Relaxed structures from a DFT study of self-trapped holes (a peroxide at charge +2) in amorphous Ga2O3

They can include metastable forms and reference structures, such as a clean host or a free molecule. Learned potentials proposed many of the starting structures, and made any amorphous part.

A periodic cell (72 Ga and 108 O atoms, charge +2), relaxed in r2SCAN:
180
Lattice="12.9577 0 0 0 12.9577 0 0 0 12.9577" pbc="T T T"
O 3.53 0.399 0.047
Ga 9.146 2.046 0.083
O 1.477 5.186 0.217
O 8.034 7.12 0.216
O 10.377 9.001 0.298
O 11.713 12.337 0.288
Ga 8.047 11.864 0.366
O 4.946 10.865 0.631
Ga 3.952 2.061 0.677
O 2.312 2.865 0.666
O 8.054 3.411 0.72
O 0.116 7.723 0.689
O 2.887 8.055 0.666
Ga 0.527 11.967 0.733
O 10.589 3.059 0.75
Ga 6.257 3.75 0.841
O 9.195 0.482 0.924
Ga 9.593 4.696 0.884
O 11.414 5.545 0.87
O 5.787 8.209 0.932
Ga 1.407 8.687 1.543
O 6.198 5.423 1.619
O 1.066 10.423 1.627
O 9.183 11.105 1.737
O 6.864 12.322 1.82
Ga 1.591 4.207 1.887
Ga 4.291 8.282 1.908
Ga 10.593 12.467 1.919
O 5.267 2.463 1.98
Ga 12.33 6.632 2.022
Ga 8.029 7.061 2.055
Ga 10.32 9.589 2.126
Ga 11.406 2.972 2.369
O 9.114 5.577 2.391
Ga 5.436 11.226 2.414
O 0.749 12.762 2.381
O 0.296 2.983 2.523
O 11.586 10.922 2.581
O 11.409 1.131 2.793
O 0.827 5.819 2.801
O 8.93 8.535 2.752
O 11.651 8.087 2.946
O 4.093 6.85 3.041
O 4.381 9.755 3.027
O 4.55 12.774 3.038
O 2.912 4.371 3.197
Ga 8.066 12.181 3.236
Ga 0.496 1.323 3.347
Ga 5.713 1.262 3.264
Ga 5.666 5.925 3.309
O 1.9 8.337 3.345
Ga 0.392 11.094 3.297
Ga 2.367 6.392 3.712
O 7.113 7 3.671
O 10.775 3.78 3.825
O 7.427 1.003 3.874
O 9.753 12.456 3.86
O 6.87 11.016 4.034
O 2.237 1.442 4.062
O 2.14 11.294 4.143
Ga 9.424 4.932 4.16
Ga 2.939 9.63 4.194
Ga 3.165 12.806 4.259
Ga 3.235 3.012 4.374
O 7.936 3.872 4.549
Ga 8.693 8.061 4.547
Ga 10.852 0.724 4.56
Ga 11.743 8.697 4.654
O 4.812 2.049 4.77
O 5.243 4.939 4.806
O 12.893 10.142 4.848
O 12.643 0.691 5.039
O 9.758 6.574 4.996
O 10.075 9.404 5.032
Ga 8.19 2.1 5.131
O 2.558 6.491 5.526
O 9.895 1.704 5.797
Ga 6.565 4.144 5.849
O 7.649 8.77 5.845
Ga 7.25 10.766 5.789
O 4.118 12.631 5.842
O 3.564 9.552 5.906
O 2.555 3.719 5.95
Ga 4.048 5.611 6.119
O 11.852 7.893 6.3
Ga 5.483 1.053 6.351
O 6.894 2.386 6.432
O 10.039 4.55 6.437
Ga 10.924 6.244 6.533
Ga 0.435 10.571 6.588
O 6.724 12.65 6.607
O 12.661 2.9 6.662
Ga 4.398 11.029 6.672
O 8.794 11.251 6.718
Ga 0.401 1.08 6.761
O 4.792 7.216 6.786
Ga 10.143 10.001 6.77
Ga 10.829 2.963 6.882
Ga 0.949 4.278 6.919
O 12.795 5.697 6.872
Ga 6.262 8.289 6.91
O 1.177 12.198 6.915
O 5.936 10.143 6.96
O 1.328 9.036 7.079
O 7.26 5.17 7.207
Ga 3.146 8.212 7.224
O 4.747 4.295 7.284
O 11.649 11.041 7.281
Ga 0.41 7.425 7.417
O 2.047 1.543 7.533
Ga 3.325 2.982 7.601
O 4.579 1.578 7.914
Ga 7.955 12.414 7.978
Ga 8.981 4.851 8.085
O 2.152 6.92 8.194
Ga 2.443 12.808 8.167
O 10.195 6.295 8.32
O 9.843 9.025 8.289
O 3.762 11.543 8.318
O 12.313 0.946 8.386
O 2.097 4.2 8.399
O 9.845 3.049 8.483
O 6.925 8.036 8.643
Ga 11.336 12.318 8.593
Ga 6.075 4.697 8.671
O 9.616 0.119 8.751
O 4.161 8.753 8.841
O 12.561 7.94 9.037
Ga 8.258 9.215 9.233
O 7.661 10.96 9.295
O 7.089 0.594 9.386
O 7.833 4.808 9.536
Ga 2.705 5.653 9.49
Ga 10.705 7.685 9.48
Ga 5.433 1.475 9.597
O 4.795 5.889 9.563
Ga 5.405 7.651 9.679
Ga 3.699 10.307 9.701
Ga 9.644 1.751 9.764
O 1.891 9.931 9.843
O 1.606 12.673 9.788
O 5.532 3.315 9.851
Ga 12.752 1.844 10.045
O 12.354 3.686 9.978
Ga 0.984 8.326 10.221
O 11.876 11.612 10.233
O 4.248 0.478 10.605
O 9.196 8.391 10.609
Ga 0.711 11.147 10.649
Ga 7.592 12.219 10.636
O 2.037 6.941 10.848
O 11.141 1.25 10.852
O 2.962 4.345 10.861
O 4.767 10.653 11.119
O 1.273 1.961 11.18
O 8.671 2.399 11.228
Ga 8.149 4.252 11.223
O 11.479 7.069 11.22
Ga 2.453 0.506 11.329
O 12.816 4.247 11.273
Ga 4.81 4.424 11.305
O 5.953 8.022 11.362
O 0.093 9.449 11.474
O 9.166 12.073 11.61
Ga 10.928 12.49 11.604
Ga 1.656 3.654 11.981
O 6.619 4.975 11.952
O 9.681 4.967 11.968
Ga 11.494 5.392 11.953
O 1.4 12.041 12.135
O 6.662 12.655 12.129
Ga 4.85 12.247 12.222
Ga 11.891 8.437 12.416
Ga 8.74 8.646 12.376
O 5.057 3.04 12.542
O 4.374 5.93 12.474
Ga 5.757 9.569 12.475
O 7.575 10.078 12.525
Ga 2.652 6.504 12.564
Ga 6.119 6.652 12.788

A periodic cell (72 Ga and 108 O atoms, charge +2), relaxed in HSE06:
180
Lattice="12.9577 0 0 0 12.9577 0 0 0 12.9577" pbc="T T T"
O 3.541 0.401 0.029
Ga 9.143 2.05 0.091
O 1.501 5.18 0.216
O 8.027 7.14 0.221
O 10.377 8.995 0.3
O 11.705 12.336 0.298
Ga 8.049 11.863 0.36
O 4.951 10.864 0.625
Ga 3.955 2.062 0.661
O 2.316 2.861 0.651
O 8.049 3.414 0.713
O 0.11 7.722 0.703
O 2.881 8.046 0.667
Ga 0.512 11.957 0.747
O 10.576 3.059 0.775
Ga 6.254 3.751 0.834
O 9.196 0.483 0.92
Ga 9.592 4.692 0.891
O 11.418 5.542 0.877
O 5.771 8.207 0.916
Ga 1.408 8.677 1.549
O 6.186 5.419 1.609
O 1.045 10.408 1.631
O 9.187 11.11 1.729
O 6.867 12.308 1.808
Ga 1.602 4.195 1.881
Ga 4.286 8.277 1.903
Ga 10.588 12.471 1.923
O 5.273 2.447 1.956
Ga 12.338 6.622 2.033
Ga 8.047 7.082 2.052
Ga 10.32 9.598 2.12
Ga 11.423 2.98 2.376
O 9.104 5.585 2.381
Ga 5.438 11.224 2.405
O 0.726 12.745 2.394
O 0.309 2.967 2.513
O 11.578 10.921 2.591
O 11.409 1.143 2.804
O 0.843 5.81 2.792
O 8.951 8.541 2.766
O 4.098 6.842 3.031
O 11.661 8.07 2.962
O 4.389 9.748 3.021
O 4.557 12.767 3.034
O 2.915 4.35 3.196
Ga 8.062 12.193 3.222
Ga 5.702 1.265 3.256
Ga 5.679 5.936 3.295
O 1.92 8.328 3.341
Ga 0.389 11.078 3.302
Ga 0.494 1.312 3.35
O 7.115 7.02 3.649
Ga 2.382 6.367 3.705
O 10.816 3.844 3.805
O 9.748 12.473 3.846
O 7.421 1.014 3.851
O 2.239 1.418 4.041
O 6.875 11.036 4.031
Ga 9.436 4.949 4.146
O 2.148 11.281 4.129
Ga 2.95 9.623 4.189
Ga 3.171 12.792 4.249
Ga 3.211 2.992 4.376
O 7.965 3.879 4.544
Ga 10.857 0.72 4.562
Ga 8.694 8.07 4.557
Ga 11.742 8.691 4.662
O 4.8 2.045 4.755
O 5.282 4.97 4.809
O 12.892 10.137 4.856
O 9.745 6.576 5.009
O 12.641 0.705 5.05
Ga 8.188 2.102 5.106
O 10.082 9.395 5.057
O 2.575 6.44 5.513
O 9.896 1.723 5.769
Ga 6.594 4.155 5.834
O 7.631 8.791 5.829
Ga 7.246 10.793 5.785
O 4.125 12.628 5.83
O 2.51 3.652 5.948
O 3.543 9.558 5.913
Ga 4.095 5.648 6.117
Ga 5.484 1.06 6.339
O 11.866 7.873 6.294
O 6.89 2.394 6.394
O 10.04 4.556 6.451
Ga 10.926 6.242 6.54
Ga 0.421 10.565 6.598
O 6.739 12.672 6.601
O 12.648 2.894 6.689
Ga 4.377 11.035 6.671
O 8.788 11.256 6.723
Ga 0.399 1.085 6.777
O 4.794 7.255 6.783
Ga 10.135 10.011 6.782
Ga 10.82 2.968 6.878
Ga 0.946 4.271 6.915
O 12.798 5.691 6.88
Ga 6.26 8.328 6.913
O 5.926 10.172 6.944
O 1.16 12.193 6.921
O 1.318 9.039 7.101
O 7.26 5.151 7.219
Ga 3.142 8.232 7.249
O 4.73 4.311 7.274
O 11.641 11.041 7.3
Ga 0.411 7.417 7.425
O 2.041 1.526 7.565
Ga 3.315 2.982 7.588
O 4.59 1.601 7.894
Ga 7.953 12.421 7.981
Ga 8.983 4.848 8.094
O 2.158 6.922 8.186
Ga 2.409 12.789 8.185
O 10.191 6.296 8.323
O 9.842 9.023 8.29
O 3.735 11.534 8.316
O 12.325 0.934 8.409
O 2.1 4.206 8.388
O 9.848 3.043 8.482
O 6.919 8.065 8.64
Ga 11.337 12.318 8.614
Ga 6.067 4.687 8.665
O 9.617 0.125 8.758
O 4.161 8.76 8.85
O 12.561 7.923 9.046
Ga 8.264 9.223 9.236
O 7.675 10.968 9.298
O 7.077 0.591 9.384
O 7.834 4.792 9.537
Ga 2.709 5.652 9.479
O 4.801 5.896 9.549
Ga 10.705 7.681 9.482
Ga 5.421 1.475 9.585
Ga 5.41 7.653 9.677
Ga 3.69 10.31 9.708
Ga 9.654 1.755 9.769
O 5.522 3.316 9.845
O 1.606 12.644 9.812
O 1.892 9.922 9.878
O 12.369 3.683 10.012
Ga 12.753 1.842 10.057
Ga 0.978 8.321 10.229
O 11.875 11.613 10.252
O 4.241 0.48 10.594
O 9.202 8.398 10.608
Ga 7.595 12.229 10.633
Ga 0.706 11.135 10.676
O 2.032 6.937 10.841
O 11.144 1.244 10.855
O 2.961 4.353 10.854
O 4.759 10.652 11.121
O 1.282 1.958 11.171
O 8.686 2.405 11.232
Ga 8.152 4.254 11.227
O 11.474 7.06 11.228
Ga 2.451 0.5 11.334
O 12.797 4.222 11.291
Ga 4.81 4.428 11.298
O 5.958 8.025 11.356
O 0.078 9.436 11.475
O 9.163 12.084 11.61
Ga 10.925 12.491 11.615
O 6.621 4.978 11.947
Ga 1.66 3.655 11.974
O 9.68 4.965 11.981
Ga 11.491 5.387 11.965
O 6.66 12.646 12.122
O 1.384 12.046 12.154
Ga 4.853 12.242 12.216
O 4.38 5.939 12.45
Ga 11.888 8.422 12.425
Ga 8.742 8.652 12.371
O 5.053 3.054 12.538
Ga 5.761 9.569 12.471
O 7.577 10.078 12.522
Ga 2.658 6.502 12.553
Ga 6.12 6.653 12.782

A periodic cell (72 Ga and 108 O atoms, charge +1, net moment 1 μB), relaxed in r2SCAN:
180
Lattice="12.9577 0 0 0 12.9577 0 0 0 12.9577" pbc="T T T"
O 3.492 0.438 0.036
Ga 9.063 2.036 0.074
O 11.725 12.339 0.187
O 1.525 5.293 0.277
O 8.057 7.115 0.275
O 10.407 8.98 0.315
Ga 8.069 11.866 0.393
O 10.566 3.062 0.59
O 4.957 10.911 0.627
Ga 0.549 12 0.64
Ga 3.928 2.077 0.707
O 2.316 2.938 0.719
O 0.145 7.76 0.668
O 2.928 8.118 0.687
O 9.193 0.464 0.873
O 8.038 3.377 0.855
Ga 6.25 3.771 0.888
Ga 9.546 4.663 0.897
O 5.806 8.266 0.939
O 11.441 5.487 0.968
Ga 1.431 8.729 1.547
O 1.047 10.452 1.553
O 6.23 5.45 1.671
O 9.206 11.088 1.759
Ga 1.646 4.321 1.928
Ga 4.324 8.334 1.939
O 6.904 12.345 1.867
Ga 10.629 12.496 1.879
O 5.261 2.458 2.017
Ga 12.369 6.674 2.009
Ga 11.48 2.963 2.135
Ga 8.089 6.961 2.104
Ga 10.353 9.585 2.142
O 0.876 12.79 2.276
Ga 5.463 11.256 2.4
O 11.582 1.142 2.499
O 0.309 3.127 2.51
O 9.172 5.456 2.482
O 11.602 10.96 2.564
O 0.864 5.921 2.845
O 9.03 8.427 2.785
O 11.71 8.129 2.939
O 4.146 6.913 3.08
O 4.436 9.806 3.055
O 4.587 12.766 3.093
Ga 0.569 1.381 3.19
O 2.969 4.468 3.212
Ga 0.411 11.143 3.241
Ga 5.728 1.268 3.311
O 1.963 8.431 3.344
Ga 8.129 12.218 3.281
Ga 5.681 5.933 3.369
O 10.558 3.249 3.716
O 7.186 6.937 3.718
O 9.813 12.773 3.687
Ga 2.399 6.509 3.754
O 7.361 0.915 4.05
O 2.306 1.525 3.957
O 7.014 10.934 4.022
O 2.139 11.343 4.103
Ga 9.462 4.676 4.234
Ga 2.997 9.712 4.247
Ga 10.821 1.237 4.316
Ga 3.156 12.856 4.26
Ga 3.311 3.08 4.363
Ga 8.846 7.834 4.559
O 7.904 3.778 4.655
Ga 11.825 8.675 4.668
O 12.634 0.889 4.814
O 4.854 2.071 4.802
O 5.249 4.934 4.836
O 12.919 10.156 4.805
O 9.891 6.331 5.005
O 10.106 9.292 5.058
Ga 8.163 2.025 5.283
O 2.609 6.681 5.557
Ga 7.405 10.353 5.664
O 9.848 1.621 5.867
O 2.808 3.866 5.933
Ga 6.495 4.087 5.939
O 7.786 8.478 5.897
O 3.648 9.668 5.943
O 4.01 12.687 5.896
Ga 3.939 5.504 6.129
O 11.921 7.764 6.247
Ga 5.41 1.064 6.411
O 12.687 2.935 6.515
Ga 0.367 1.049 6.561
O 6.851 2.317 6.565
O 10.197 4.335 6.564
Ga 11.015 6.074 6.601
Ga 0.455 10.56 6.554
Ga 4.694 11.133 6.705
O 8.749 11.138 6.673
O 4.802 7.117 6.815
Ga 10.162 9.906 6.793
O 6.397 12.499 6.849
Ga 6.326 8.076 6.933
O 6.059 9.94 6.86
O 1.147 12.213 6.85
O 1.358 9.029 7.025
O 12.822 5.677 7.103
Ga 3.195 8.21 7.128
Ga 10.852 2.616 7.217
O 7.31 5.156 7.203
O 4.849 4.279 7.343
O 11.661 10.901 7.282
O 2.003 1.58 7.352
Ga 0.462 7.426 7.431
Ga 3.308 3.004 7.54
O 11.839 0.929 7.705
Ga 0.581 4.135 7.654
O 4.492 1.573 7.992
Ga 7.854 12.229 7.953
Ga 2.526 12.861 7.996
Ga 8.99 4.756 8.073
O 2.201 6.958 8.224
O 9.826 8.964 8.319
O 3.84 11.571 8.283
O 10.21 6.224 8.353
Ga 11.245 12.332 8.412
O 9.511 2.901 8.531
O 2.195 4.199 8.494
Ga 6.109 4.742 8.711
O 6.945 7.939 8.688
O 9.481 12.909 8.744
O 4.192 8.778 8.831
O 12.305 3.332 8.853
O 12.569 7.953 9.039
Ga 8.251 9.134 9.277
O 7.561 10.867 9.325
O 7.172 0.649 9.466
Ga 2.779 5.731 9.534
Ga 10.729 7.622 9.499
Ga 5.464 1.527 9.63
O 7.842 4.928 9.558
O 4.803 5.914 9.623
Ga 5.393 7.689 9.711
Ga 3.705 10.347 9.655
O 1.728 12.723 9.658
Ga 9.225 1.582 9.75
O 1.889 9.981 9.786
O 5.587 3.355 9.916
O 11.922 11.794 10.081
Ga 0.991 8.391 10.209
Ga 12.5 2.458 10.496
Ga 0.726 11.262 10.501
O 4.294 0.536 10.647
O 11.003 1.38 10.75
O 9.221 8.355 10.653
Ga 7.589 12.142 10.657
O 2.952 4.442 10.95
O 2.068 7.032 10.873
O 4.744 10.679 11.117
Ga 2.432 0.586 11.23
O 1.241 2.052 11.202
Ga 8.142 4.309 11.214
O 8.522 2.436 11.281
O 11.53 7.026 11.255
Ga 4.815 4.458 11.354
O 5.995 8.057 11.379
O 0.042 9.53 11.401
O 12.693 4.071 11.473
Ga 10.963 12.582 11.497
O 9.203 12.106 11.554
O 6.635 4.991 12.023
O 9.652 5.029 12.011
Ga 11.513 5.355 12.034
O 1.393 12.108 12.021
Ga 1.624 3.744 12.062
O 6.672 12.625 12.144
Ga 4.825 12.292 12.211
Ga 11.92 8.47 12.385
Ga 8.763 8.64 12.418
O 4.41 5.987 12.512
Ga 5.763 9.613 12.472
O 7.606 10.093 12.519
O 5.04 3.08 12.595
Ga 2.693 6.577 12.578
Ga 6.145 6.693 12.828

A periodic cell (72 Ga and 108 O atoms, charge +1, net moment 1 μB), relaxed in HSE06:
180
Lattice="12.9577 0 0 0 12.9577 0 0 0 12.9577" pbc="T T T"
O 3.504 0.445 0.015
Ga 9.06 2.037 0.09
O 11.72 12.341 0.199
O 1.55 5.296 0.284
O 8.054 7.129 0.281
O 10.406 8.975 0.316
Ga 8.071 11.861 0.388
O 10.557 3.062 0.615
O 4.949 10.909 0.603
Ga 3.932 2.08 0.692
O 2.324 2.941 0.713
O 0.14 7.763 0.68
O 2.926 8.114 0.682
Ga 0.538 11.998 0.656
O 8.032 3.386 0.838
O 9.186 0.464 0.881
Ga 6.245 3.776 0.887
Ga 9.547 4.661 0.902
O 5.795 8.267 0.919
O 11.445 5.488 0.976
Ga 1.436 8.729 1.538
O 1.035 10.447 1.558
O 6.218 5.446 1.667
O 9.213 11.089 1.751
Ga 1.653 4.316 1.928
Ga 4.324 8.326 1.928
O 6.904 12.315 1.856
Ga 10.623 12.495 1.886
O 5.264 2.449 1.996
Ga 12.377 6.671 2.018
Ga 11.485 2.964 2.148
Ga 8.106 6.98 2.106
Ga 10.353 9.588 2.138
O 0.854 12.781 2.293
Ga 5.447 11.259 2.369
O 11.577 1.144 2.513
O 0.316 3.114 2.498
O 9.169 5.465 2.474
O 11.597 10.956 2.572
O 0.871 5.913 2.848
O 9.043 8.433 2.8
O 11.712 8.117 2.95
O 4.439 9.804 3.035
O 4.148 6.908 3.07
O 4.583 12.767 3.066
Ga 0.567 1.379 3.2
O 2.967 4.456 3.216
Ga 0.407 11.13 3.245
Ga 5.718 1.268 3.297
O 1.975 8.425 3.329
Ga 8.123 12.222 3.272
Ga 5.689 5.939 3.363
O 10.566 3.27 3.717
Ga 2.407 6.501 3.749
O 7.186 6.949 3.703
O 9.806 12.774 3.685
O 7.367 0.94 4.001
O 2.305 1.513 3.952
O 7.021 10.958 4.037
O 2.144 11.336 4.093
Ga 9.462 4.691 4.222
Ga 3 9.708 4.224
Ga 3.162 12.849 4.242
Ga 10.822 1.23 4.317
Ga 3.305 3.066 4.361
Ga 8.834 7.847 4.575
O 7.913 3.794 4.652
Ga 11.819 8.671 4.674
O 12.633 0.927 4.827
O 4.842 2.05 4.784
O 5.269 4.944 4.835
O 12.917 10.15 4.812
O 9.87 6.335 5.018
O 10.11 9.28 5.086
Ga 8.155 2.035 5.249
O 2.626 6.667 5.548
Ga 7.39 10.406 5.688
O 9.836 1.637 5.845
O 2.827 3.854 5.93
Ga 6.508 4.096 5.938
O 7.754 8.517 5.881
O 3.626 9.646 5.927
O 4.035 12.667 5.863
Ga 3.957 5.497 6.123
O 11.935 7.739 6.234
Ga 5.417 1.052 6.398
O 6.845 2.32 6.523
Ga 0.359 1.038 6.575
O 12.689 2.938 6.585
O 10.203 4.337 6.577
Ga 11.013 6.07 6.607
Ga 0.44 10.549 6.563
Ga 4.639 11.112 6.688
O 8.749 11.144 6.704
O 4.806 7.125 6.806
Ga 10.15 9.912 6.808
O 6.433 12.513 6.825
Ga 6.309 8.113 6.929
O 6.031 9.968 6.856
O 1.131 12.202 6.857
O 1.349 9.027 7.042
O 12.819 5.679 7.123
Ga 3.186 8.188 7.116
Ga 10.835 2.607 7.204
O 7.319 5.133 7.22
O 4.855 4.285 7.34
O 11.654 10.893 7.302
O 2.003 1.562 7.357
Ga 0.453 7.426 7.443
Ga 3.314 2.998 7.532
O 11.811 0.908 7.677
Ga 0.587 4.159 7.696
O 4.505 1.581 7.97
Ga 7.848 12.254 7.972
Ga 2.488 12.847 8.019
Ga 8.999 4.752 8.082
O 2.2 6.945 8.216
O 9.824 8.955 8.322
O 3.806 11.563 8.269
O 10.209 6.225 8.356
Ga 11.239 12.328 8.426
O 9.533 2.901 8.539
O 2.216 4.198 8.492
Ga 6.113 4.73 8.713
O 6.938 7.968 8.679
O 4.183 8.771 8.827
O 9.482 12.922 8.777
O 12.324 3.327 8.864
O 12.568 7.945 9.053
Ga 8.255 9.142 9.279
O 7.582 10.876 9.335
O 7.143 0.632 9.459
Ga 2.796 5.737 9.53
Ga 10.725 7.617 9.502
Ga 5.453 1.521 9.616
O 7.848 4.901 9.564
O 4.812 5.918 9.613
Ga 3.699 10.338 9.647
Ga 5.396 7.692 9.703
O 1.71 12.716 9.679
Ga 9.293 1.597 9.773
O 1.887 9.98 9.816
O 5.575 3.35 9.912
O 11.92 11.793 10.093
Ga 0.987 8.392 10.219
Ga 12.524 2.465 10.512
Ga 0.721 11.257 10.526
O 4.28 0.533 10.631
O 9.223 8.36 10.653
Ga 7.597 12.16 10.655
O 11.036 1.378 10.761
O 2.072 7.037 10.867
O 2.953 4.46 10.951
O 4.742 10.676 11.101
Ga 2.429 0.586 11.239
O 1.261 2.062 11.2
Ga 8.147 4.303 11.225
O 8.549 2.43 11.286
Ga 4.819 4.462 11.349
O 11.524 7.017 11.262
O 5.999 8.06 11.368
O 0.032 9.52 11.408
O 12.699 4.066 11.496
Ga 10.966 12.578 11.508
O 9.203 12.124 11.562
O 6.64 4.994 12.017
O 9.658 5.019 12.021
Ga 11.517 5.349 12.047
O 1.375 12.12 12.038
Ga 1.634 3.755 12.066
O 6.669 12.615 12.139
Ga 4.826 12.288 12.189
Ga 11.916 8.456 12.391
Ga 8.764 8.643 12.415
O 4.42 5.996 12.492
Ga 5.768 9.614 12.457
O 7.609 10.091 12.519
O 5.039 3.094 12.594
Ga 2.704 6.576 12.567
Ga 6.15 6.696 12.819

A periodic cell (72 Ga and 108 O atoms, charge +1, net moment 1 μB), relaxed in HSE06:
180
Lattice="12.9577 0 0 0 12.9577 0 0 0 12.9577" pbc="T T T"
O 3.535 0.438 0.031
Ga 9.083 2.041 0.074
O 11.732 12.3 0.208
O 1.574 5.307 0.309
O 8.056 7.124 0.301
O 10.396 8.963 0.32
Ga 8.078 11.845 0.36
O 10.562 3.074 0.617
O 4.967 10.897 0.601
Ga 3.953 2.079 0.697
O 0.133 7.742 0.672
O 2.922 8.126 0.666
Ga 0.548 11.97 0.676
O 9.209 0.458 0.842
O 2.362 2.958 0.763
O 8.034 3.388 0.8
Ga 6.247 3.778 0.882
Ga 9.537 4.67 0.913
O 5.788 8.257 0.909
O 11.441 5.486 0.99
Ga 1.422 8.715 1.524
O 1.029 10.432 1.596
O 6.209 5.445 1.659
O 9.217 11.089 1.732
O 6.91 12.324 1.812
Ga 4.319 8.324 1.917
Ga 10.623 12.489 1.878
O 5.271 2.471 1.997
Ga 1.652 4.32 1.956
Ga 12.37 6.67 2.029
Ga 8.125 7.003 2.134
Ga 10.353 9.588 2.145
Ga 11.479 2.981 2.16
O 0.854 12.777 2.296
Ga 5.47 11.257 2.377
O 11.568 1.15 2.495
O 0.315 3.106 2.5
O 9.167 5.474 2.487
O 11.59 10.959 2.596
O 9.03 8.47 2.83
O 0.853 5.902 2.867
O 11.706 8.128 2.937
O 4.419 9.806 3.019
O 4.578 12.781 3.019
O 4.136 6.91 3.066
Ga 0.556 1.371 3.202
O 2.96 4.468 3.245
Ga 8.114 12.237 3.233
Ga 5.719 1.273 3.278
O 1.947 8.396 3.312
Ga 0.389 11.143 3.276
Ga 5.686 5.95 3.355
O 10.556 3.282 3.719
O 7.165 6.977 3.707
O 9.796 12.764 3.667
Ga 2.402 6.486 3.756
O 7.386 0.978 3.934
O 2.291 1.51 3.969
O 6.971 11.017 4.017
O 2.144 11.349 4.101
Ga 2.955 9.701 4.162
Ga 3.179 12.856 4.219
Ga 10.819 1.208 4.293
Ga 9.466 4.719 4.263
Ga 3.302 3.058 4.368
O 7.911 3.801 4.634
Ga 8.781 7.931 4.621
Ga 11.84 8.646 4.673
O 12.615 0.828 4.803
O 4.829 2.018 4.774
O 5.268 4.943 4.825
O 12.942 10.126 4.832
O 9.805 6.393 5.041
O 10.158 9.253 5.138
Ga 8.147 2.036 5.225
O 2.617 6.65 5.56
O 9.834 1.62 5.823
Ga 7.272 10.684 5.759
O 4.104 12.616 5.813
O 2.83 3.848 5.934
Ga 6.522 4.109 5.92
O 7.685 8.7 5.854
O 3.529 9.566 5.878
Ga 3.973 5.497 6.12
O 12.059 7.591 6.132
Ga 5.458 1.013 6.368
Ga 0.349 1.099 6.533
O 6.845 2.339 6.502
O 12.674 2.947 6.456
O 10.17 4.359 6.484
Ga 11.012 6.064 6.593
Ga 0.436 10.539 6.592
O 6.678 12.593 6.641
Ga 4.397 11.014 6.657
O 8.782 11.2 6.724
O 4.813 7.151 6.786
Ga 10.127 9.955 6.819
Ga 6.269 8.229 6.899
O 5.921 10.082 6.878
O 1.108 12.209 6.866
Ga 10.869 2.65 7.064
Ga 3.144 8.126 7.098
O 1.319 9.009 7.111
O 7.323 5.128 7.218
O 4.86 4.286 7.332
O 12.747 5.61 7.335
O 11.649 10.922 7.315
O 2 1.569 7.351
Ga 3.348 2.984 7.523
Ga 0.446 7.366 7.478
Ga 0.615 4.049 7.602
O 11.864 0.982 7.747
O 4.527 1.548 7.929
Ga 7.911 12.349 7.984
Ga 9.001 4.761 8.062
Ga 2.4 12.862 8.071
O 2.193 6.895 8.208
O 10.18 6.233 8.33
O 9.831 8.951 8.312
O 3.713 11.559 8.267
Ga 11.283 12.367 8.437
O 9.682 2.964 8.517
O 2.218 4.156 8.476
O 6.915 8.022 8.644
Ga 6.116 4.715 8.706
O 9.533 0.039 8.824
O 4.155 8.759 8.815
O 12.484 3.225 9.04
O 12.546 7.958 9.057
Ga 8.259 9.157 9.263
O 7.63 10.902 9.304
O 7.08 0.582 9.405
Ga 2.778 5.694 9.521
Ga 10.71 7.61 9.496
Ga 5.431 1.497 9.597
O 7.854 4.856 9.552
O 4.812 5.905 9.602
Ga 5.392 7.686 9.68
Ga 3.686 10.321 9.651
O 1.649 12.75 9.729
Ga 9.47 1.683 9.778
O 1.877 9.978 9.845
O 5.554 3.329 9.892
O 11.917 11.786 10.111
Ga 0.969 8.387 10.227
O 4.264 0.509 10.623
O 9.212 8.347 10.642
Ga 0.711 11.244 10.562
Ga 7.599 12.175 10.629
Ga 12.573 2.396 10.71
O 11.07 1.354 10.865
O 2.956 4.438 10.948
O 2.054 7.018 10.858
O 4.743 10.667 11.092
Ga 8.156 4.303 11.227
Ga 2.449 0.555 11.29
O 1.299 2.032 11.349
O 8.592 2.431 11.252
Ga 4.827 4.456 11.335
O 11.52 7.003 11.261
O 5.995 8.044 11.353
O 0.018 9.512 11.424
O 12.726 4.065 11.549
Ga 10.946 12.516 11.535
O 9.194 12.065 11.563
O 6.643 4.995 11.999
O 9.662 5.021 12.026
Ga 1.678 3.767 12.118
Ga 11.52 5.346 12.066
O 1.411 12.073 12.073
O 6.677 12.619 12.117
Ga 4.845 12.272 12.193
Ga 11.9 8.439 12.395
Ga 8.757 8.629 12.409
Ga 5.766 9.597 12.446
O 4.421 5.989 12.48
O 7.602 10.072 12.515
O 5.05 3.088 12.582
Ga 2.711 6.585 12.557
Ga 6.153 6.687 12.822
